Relaxed point defects in Na2YSnP3O12 (Cc)

Each is one defect in a periodic cell, named by the atoms that it adds and removes. Nearby atoms may have rearranged, and its site needn't be the most stable one. Unless it was free, the lattice is the bulk crystal's, which may come from another functional.

Si in place of one P atom (Na12O72P17SiSn6Y6, charge -1), loosely relaxed in r2SCAN:
114
Lattice="2.6343 -4.4761 7.5409 -5.136 8.9523 7.4938 -7.7704 -13.4284 -0.0471" pbc="T T T"
O -1.736 -1.216 1.5
O -8.527 -11.765 2.234
Na -6.507 -10.296 2.333
O -2.902 -4.876 2.355
Y 0.001 -2.289 2.416
O -3.887 -7.682 2.723
Si -8.091 -12.434 3.715
O -9.28 -7.49 3.74
O -6.252 -7.524 3.749
P -2.854 -4.046 3.665
O -4.147 -3.162 3.661
O -1.65 -3.115 3.703
O 0.097 -0.557 3.717
O -4.904 -9.611 3.847
P -4.841 -8.055 3.903
Na -2.467 -0.929 3.881
O -4.766 -0.626 3.877
O -6.852 -2.378 4
O -6.878 -11.47 4.247
O -1.641 1.042 4.661
O -1.201 -7.517 4.795
O -2.853 -4.936 4.87
O -2.557 4.084 4.995
Sn -5.172 -11.205 5.244
O -4.292 -7.635 5.238
Sn -5.163 -2.222 5.21
O -4.425 1.481 5.213
Na 0.174 -2.086 5.649
Na -7.969 -7.138 5.699
O -3.32 -10.475 5.937
O -11.166 -6.17 5.937
O -5.481 -4.008 6.145
O -3.324 -1.649 6.067
Y -2.519 2.248 6.11
Y -2.56 -6.602 6.16
O -5.331 4.843 6.17
O -5.211 -12.904 6.345
O -6.064 -1.004 6.602
O -6.15 -10.068 6.7
O -8.493 -1.543 6.988
O -10.319 -4.159 7.232
O -8.593 -10.564 7.32
P -2.786 -10.011 7.333
P -10.627 -5.635 7.307
O -2.768 -8.489 7.432
O -6.674 -5.852 7.353
P -5.441 -4.894 7.414
P -2.797 -1.11 7.445
Na -5.114 1.016 7.442
O -6.504 3.072 7.44
O -4.046 -14.845 7.506
O -6.53 -14.67 7.471
P -5.219 -13.855 7.539
O -1.369 -10.61 7.479
Na -5.123 -7.96 7.486
O -4.183 -5.773 7.474
O -1.044 -5.834 7.53
P -7.307 -0.837 7.549
O -2.815 0.423 7.476
P -5.27 4.026 7.487
O -9.357 -6.461 7.599
O 0.369 -3.744 7.587
O -1.361 -1.656 7.597
O -7.541 0.701 7.575
O -4.025 3.139 7.563
Na -4.993 -17.073 7.665
P -7.328 -9.847 7.702
O -7.511 -8.305 7.667
P 0.369 -5.302 7.681
O -11.705 -5.829 8.339
O -3.685 -10.575 8.395
O -3.692 -1.603 8.55
O -5.516 -4.067 8.658
O -5.35 4.902 8.692
O -5.132 -13.126 8.864
Sn -7.812 -6.664 8.947
O -6.955 -1.29 8.944
Sn -7.771 2.306 8.906
Sn 0.091 -2.177 9.01
O -6.92 -10.238 9.105
Na -2.583 2.182 9.427
Na -2.648 -6.383 9.46
O -5.962 -7.18 9.776
O -8.107 -4.871 9.816
O -6.009 1.568 9.805
Y -5.065 -11.185 9.877
Y -5.191 -2.353 9.855
O -0.034 -0.394 10.006
O -1.311 -3.122 10.229
O -8.956 -7.783 10.284
O -4.818 -9.182 10.809
P -5.361 -7.8 11.092
Na -7.777 -1.04 11.104
O -5.347 -0.491 11.143
P -7.998 -4.111 11.168
O -6.782 -3.178 11.213
O -3.679 -3.141 11.212
P -5.431 1.032 11.16
O -3.585 5.846 11.224
P -7.805 -12.98 11.251
Na -7.666 -9.828 11.322
O -9.257 -3.213 11.256
O -1.368 1.248 11.268
O -4.028 1.665 11.316
P -9.984 -8.159 11.401
P -2.229 -3.539 11.414
O -2.274 3.707 11.365
O -6.48 -7.919 12.107
O -7.927 -5.096 12.297
Sn -2.575 2.134 12.726
O -9.476 -7.775 12.772
Na -5.14 -2.319 13.122
Y -7.635 -6.769 13.605
O -3.818 3.194 14.018

Si in place of one P atom (Na12O72P17SiSn6Y6, charge +1), loosely relaxed in r2SCAN:
114
Lattice="2.6343 -4.4761 7.5409 -5.136 8.9523 7.4938 -7.7704 -13.4284 -0.0471" pbc="T T T"
O -1.801 -1.364 1.525
O -8.476 -11.737 2.22
Na -6.447 -10.003 2.224
Y 0.079 -2.202 2.365
O -2.738 -4.946 2.451
O -3.664 -7.868 2.748
O -6.133 -7.836 3.383
P -7.961 -12.284 3.606
O -9.344 -7.63 3.741
P -2.679 -4.06 3.714
O -3.948 -3.156 3.659
O -1.452 -3.139 3.734
O -6.633 -2.83 3.747
Na -2.541 -1.008 3.731
O -0.207 -0.372 3.689
O -6.512 -11.717 3.756
P -4.736 -8.225 3.813
O -4.94 -0.739 3.835
O -4.696 -9.807 3.857
P -4.781 0.805 3.902
O -1.326 -7.715 4.68
O -1.054 1.719 4.729
O -2.679 -4.884 4.966
O -2.864 4.083 5.004
O -4.396 -7.689 5.178
Sn -5.179 -2.361 5.152
Sn -5.232 -11.222 5.304
O -4.379 1.208 5.303
Na -8.227 -6.861 5.782
Na -0.262 -2.541 5.774
O -11.154 -6.171 6.024
O -3.346 -1.767 5.999
O -3.424 -10.604 6.111
Y -2.579 -6.677 6.097
O -5.42 -4.156 6.056
Y -2.56 2.27 6.109
O -5.357 4.846 6.124
O -5.606 -12.92 6.304
O -6.501 -10.137 6.439
O -6.335 -1.234 6.444
O -10.076 -4.142 7.069
O -2.279 0.273 7.054
O -8.764 -1.235 7.247
P -10.596 -5.539 7.347
P -2.786 -1.123 7.315
O -2.641 -8.541 7.37
O -4.203 -5.924 7.449
O -6.692 -5.806 7.405
P -5.386 -4.952 7.386
Na -5.131 -17.01 7.535
O -4.262 -14.766 7.467
O -6.754 -14.729 7.494
P -5.487 -13.836 7.524
O -8.853 -10.408 7.503
P -2.838 -10.047 7.46
Na -5.126 -8.087 7.458
O -1.03 -5.941 7.451
O -7.299 0.75 7.535
O -4.142 3.05 7.514
O -6.62 3.283 7.503
P -5.285 4.074 7.463
P -7.466 -9.843 7.635
O -7.522 -8.289 7.565
P -7.353 -0.815 7.551
Na -5.012 0.861 7.555
O -1.518 -10.798 7.698
P 0.35 -5.387 7.711
O 0.324 -3.825 7.699
O -9.444 -6.454 7.808
O -1.653 -2.053 7.809
O -3.918 -1.027 8.321
O -11.718 -5.442 8.361
O -3.865 -10.287 8.544
O -5.316 -4.014 8.56
O -5.126 5.013 8.623
O -5.383 -13.047 8.807
O -6.862 -10.267 8.949
Sn -7.731 -6.78 8.935
O -6.907 -1.31 8.913
Sn -7.7 2.264 8.928
Sn -0.011 -2.242 9.056
Na -2.579 -6.718 9.391
Na -2.782 2.621 9.49
O -5.897 -7.465 9.677
Y -5.014 -2.241 9.72
O -5.894 1.603 9.765
Y -5.148 -11.198 9.975
O -7.731 -5.084 9.962
O -0.234 -0.47 10.026
O -8.799 -7.873 10.336
O -0.957 -3.4 10.45
O -3.417 -2.976 11.031
P -5.446 -7.818 11.134
O -11.198 -7.371 11.066
Si -7.582 -4.084 11.142
O -5.083 -0.432 11.066
P -5.376 1.06 11.136
Na -7.778 -9.958 11.165
Na -7.495 -0.846 11.248
O -1.418 1.375 11.211
O -5.513 -9.34 11.341
O -6.5 -2.968 11.283
P -0.186 0.418 11.289
P -9.916 -8.073 11.413
O -4.106 1.869 11.443
O -2.331 3.813 11.468
O -9.155 -3.741 11.729
O -6.378 -7.081 12.076
O -8.189 -4.54 12.634
O -9.441 -7.644 12.784
Sn -2.569 2.173 12.768
Na -4.898 -2.154 13.078
Y -7.703 -6.661 13.733
O -3.757 3.233 14.08

Si in place of one P atom (Na12O72P17SiSn6Y6, atomic moments summing to 0.9 μB), loosely relaxed in r2SCAN:
114
Lattice="2.6343 -4.4761 7.5409 -5.136 8.9523 7.4938 -7.7704 -13.4284 -0.0471" pbc="T T T"
O -1.72 -1.212 1.548
O -8.555 -11.712 2.243
Na -6.361 -10.235 2.254
O -2.828 -4.857 2.391
Y -0.007 -2.353 2.387
O -3.875 -7.654 2.738
Si -8.038 -12.315 3.671
O -9.288 -7.533 3.741
O -6.246 -7.528 3.742
P -2.823 -4.033 3.703
O -4.106 -3.137 3.673
O -1.612 -3.092 3.753
Na -2.587 -0.966 3.755
O -4.839 -0.629 3.846
O 0.079 -0.491 3.8
O -4.864 -9.589 3.869
P -4.827 -8.031 3.916
O -6.856 -2.418 3.978
O -6.83 -11.408 4.199
O -1.529 0.864 4.694
O -1.199 -7.5 4.816
O -2.551 3.913 4.827
O -2.828 -4.906 4.917
Sn -5.197 -2.229 5.207
O -4.374 1.412 5.224
Sn -5.122 -11.177 5.259
O -4.299 -7.598 5.254
Na -7.918 -7.103 5.684
Na 0.069 -2.271 5.684
O -3.276 -10.461 5.951
O -11.209 -6.17 6.006
O -3.358 -1.622 6.03
O -5.487 -4.012 6.144
Y -2.52 2.221 6.125
O -5.303 4.815 6.141
Y -2.561 -6.596 6.188
O -5.258 -12.885 6.331
O -6.101 -1.005 6.587
O -6.127 -10.045 6.685
O -8.531 -1.508 7.025
O -8.571 -10.56 7.241
O -10.307 -4.148 7.236
O -6.552 -14.691 7.426
P -2.77 -10.003 7.362
O -6.685 -5.849 7.361
P -10.638 -5.612 7.354
P -5.449 -4.892 7.419
P -2.82 -1.119 7.411
O -4.068 -14.839 7.472
P -5.247 -13.857 7.51
O -1.332 -10.55 7.507
O -2.799 -8.48 7.479
Na -5.134 -7.946 7.49
O -4.194 -5.772 7.487
O -2.783 0.414 7.463
Na -5.113 0.985 7.463
O -6.47 3.059 7.451
O -3.99 3.121 7.54
P -5.243 4.005 7.453
Na -5.018 -17.037 7.595
O -9.385 -6.464 7.634
O -1.041 -5.856 7.59
O 0.364 -3.76 7.62
O -1.399 -1.71 7.555
P -7.322 -0.819 7.559
O -7.536 0.723 7.585
P -7.319 -9.844 7.675
O -7.518 -8.305 7.664
P 0.367 -5.318 7.724
O -3.66 -10.62 8.401
O -11.7 -5.748 8.427
O -3.719 -1.587 8.52
O -5.523 -4.062 8.661
O -5.291 4.894 8.655
O -5.168 -13.15 8.847
O -6.951 -1.27 8.95
Sn -7.759 2.315 8.931
Sn -7.817 -6.659 8.958
Sn 0.054 -2.146 8.972
O -6.939 -10.271 9.076
Na -2.726 -6.446 9.471
Na -2.585 2.148 9.458
O -5.971 -7.197 9.769
O -8.117 -4.866 9.818
O -5.995 1.582 9.818
Y -5.073 -11.213 9.857
Y -5.203 -2.347 9.857
O -0.1 -0.325 9.882
O -8.958 -7.791 10.291
O -1.247 -3.139 10.26
O -4.856 -9.214 10.797
P -5.381 -7.827 11.084
Na -7.75 -1.018 11.115
P -7.819 -13.008 11.19
P -8 -4.106 11.168
O -6.783 -3.176 11.213
O -3.64 -3.056 11.214
O -5.355 -0.482 11.16
P -5.435 1.041 11.179
O -3.583 5.885 11.225
Na -7.674 -9.846 11.316
O -9.258 -3.199 11.254
O -1.361 1.246 11.3
O -4.025 1.663 11.337
P -9.986 -8.15 11.408
P -2.222 -3.541 11.412
O -2.304 3.716 11.378
O -6.489 -7.926 12.108
O -7.945 -5.085 12.302
Sn -2.582 2.14 12.744
O -9.49 -7.775 12.783
Na -5.149 -2.296 13.128
Y -7.637 -6.761 13.589
O -3.819 3.168 14.068
